Relaxed structures: KTlS3

In KTlS3, every Tl atom was replaced by Al, Ga or In. Each began in the structure of KTlS3, and the atoms and the lattice relaxed within its symmetry.

KTlS3 (Cmc21), relaxed in PBEsol (our DFT code):
{"group": "Cmc2_1", "cell": {"a": 7.053, "b": 10.097, "c": 7.139}, "sites": [["K", "4a", 0, 0.0927, 0.9967], ["S", "4a", 0, 0.2127, 0.4389], ["S", "8b", 0.2324, 0.1702, 0.6123], ["Tl", "4a", 0, 0.4214, 0.7988]]}

KTlS3 (Cmc21), relaxed in LDA (GPAW):
{"group": "Cmc2_1", "cell": {"a": 6.943, "b": 9.825, "c": 6.939}, "sites": [["K", "4a", 0, 0.0918, 0.9952], ["S", "4a", 0, 0.2153, 0.4339], ["S", "8b", 0.2341, 0.1709, 0.6142], ["Tl", "4a", 0, 0.4261, 0.8017]]}

KTlS3 (Cmc21), relaxed in BEEF-vdW (VASP):
{"group": "Cmc2_1", "cell": {"a": 7.394, "b": 10.485, "c": 7.521}, "sites": [["K", "4a", 0, 0.1014, 0.0028], ["S", "4a", 0, 0.2025, 0.4486], ["S", "8b", 0.2249, 0.1627, 0.6092], ["Tl", "4a", 0, 0.4181, 0.7892]]}

KAlS3 (Cmc21), unstable to distortion according to a learned potential, relaxed in LDA (GPAW):
{"group": "Cmc2_1", "cell": {"a": 7.575, "b": 9.269, "c": 6.214}, "sites": [["Al", "4a", 0, 0.4192, 0.3685], ["K", "4a", 0, 0.1225, 0.9807], ["S", "4a", 0, 0.1943, 0.5025], ["S", "8b", 0.1703, 0.4065, 0.0537]]}

KAlS3 (Cmc21), unstable to distortion according to a learned potential, relaxed in BEEF-vdW (VASP):
{"group": "Cmc2_1", "cell": {"a": 8.465, "b": 9.818, "c": 6.44}, "sites": [["Al", "4a", 0, 0.4047, 0.3832], ["K", "4a", 0, 0.1218, 0.9716], ["S", "4a", 0, 0.1952, 0.4893], ["S", "8b", 0.1357, 0.4157, 0.0575]]}

KAlS3 (Cmc21), unstable to distortion according to a learned potential, relaxed in r2SCAN (our DFT code):
{"group": "Cmc2_1", "cell": {"a": 8.242, "b": 9.676, "c": 6.353}, "sites": [["Al", "4a", 0, 0.4062, 0.3793], ["K", "4a", 0, 0.1196, 0.9783], ["S", "4a", 0, 0.1962, 0.4961], ["S", "8b", 0.1399, 0.412, 0.0527]]}

KGaS3 (Cmc21), relaxed in LDA (GPAW):
{"group": "Cmc2_1", "cell": {"a": 6.553, "b": 10.22, "c": 6.752}, "sites": [["Ga", "4a", 0, 0.4066, 0.8392], ["K", "4a", 0, 0.0838, 0.9911], ["S", "4a", 0, 0.2145, 0.4173], ["S", "8b", 0.2455, 0.1695, 0.6057]]}

KGaS3 (Cmc21), relaxed in BEEF-vdW (VASP):
{"group": "Cmc2_1", "cell": {"a": 6.836, "b": 11.15, "c": 7.414}, "sites": [["Ga", "4a", 0, 0.4189, 0.8509], ["K", "4a", 0, 0.1002, 0.9927], ["S", "4a", 0, 0.1981, 0.4307], ["S", "8b", 0.241, 0.153, 0.5924]]}

KGaS3 (Cmc21), relaxed in r2SCAN (our DFT code):
{"group": "Cmc2_1", "cell": {"a": 6.643, "b": 11.056, "c": 7.225}, "sites": [["Ga", "4a", 0, 0.4113, 0.8588], ["K", "4a", 0, 0.0912, 0.9902], ["S", "4a", 0, 0.2014, 0.4218], ["S", "8b", 0.2444, 0.1625, 0.5941]]}

KInS3 (Cmc21), unstable to distortion according to a learned potential, relaxed in LDA (GPAW):
{"group": "Cmc2_1", "cell": {"a": 6.854, "b": 9.889, "c": 6.84}, "sites": [["In", "4a", 0, 0.4291, 0.8254], ["K", "4a", 0, 0.0892, 0.9925], ["S", "4a", 0, 0.2198, 0.4253], ["S", "8b", 0.2364, 0.1693, 0.6079]]}

KInS3 (Cmc21), unstable to distortion according to a learned potential, relaxed in BEEF-vdW (VASP):
{"group": "Cmc2_1", "cell": {"a": 7.22, "b": 10.686, "c": 7.417}, "sites": [["In", "4a", 0, 0.4215, 0.8223], ["K", "4a", 0, 0.0958, 0.9977], ["S", "4a", 0, 0.2073, 0.4373], ["S", "8b", 0.2285, 0.1641, 0.6009]]}

KInS3 (Cmc21), unstable to distortion according to a learned potential, relaxed in r2SCAN (our DFT code):
{"group": "Cmc2_1", "cell": {"a": 6.999, "b": 10.673, "c": 7.2}, "sites": [["In", "4a", 0, 0.4161, 0.8324], ["K", "4a", 0, 0.0888, 0.9954], ["S", "4a", 0, 0.2096, 0.4284], ["S", "8b", 0.2324, 0.1698, 0.6014]]}

KAlS3 (Cmc21), held on the lattice of KTlS3, relaxed in PBEsol (our DFT code):
{"group": "Cmc2_1", "cell": {"a": 7.053, "b": 10.097, "c": 7.139}, "sites": [["Al", "4a", 0, 0.4168, 0.386], ["K", "4a", 0, 0.1629, 0.9474], ["S", "4a", 0, 0.2053, 0.4515], ["S", "8b", 0.1665, 0.4325, 0.0871]]}

KAlS3 (Cmc21), held on the lattice of KTlS3, relaxed in LDA (GPAW):
{"group": "Cmc2_1", "cell": {"a": 6.943, "b": 9.826, "c": 6.939}, "sites": [["Al", "4a", 0, 0.4229, 0.3789], ["K", "4a", 0, 0.1529, 0.9506], ["S", "4a", 0, 0.2017, 0.4672], ["S", "8b", 0.181, 0.426, 0.0811]]}
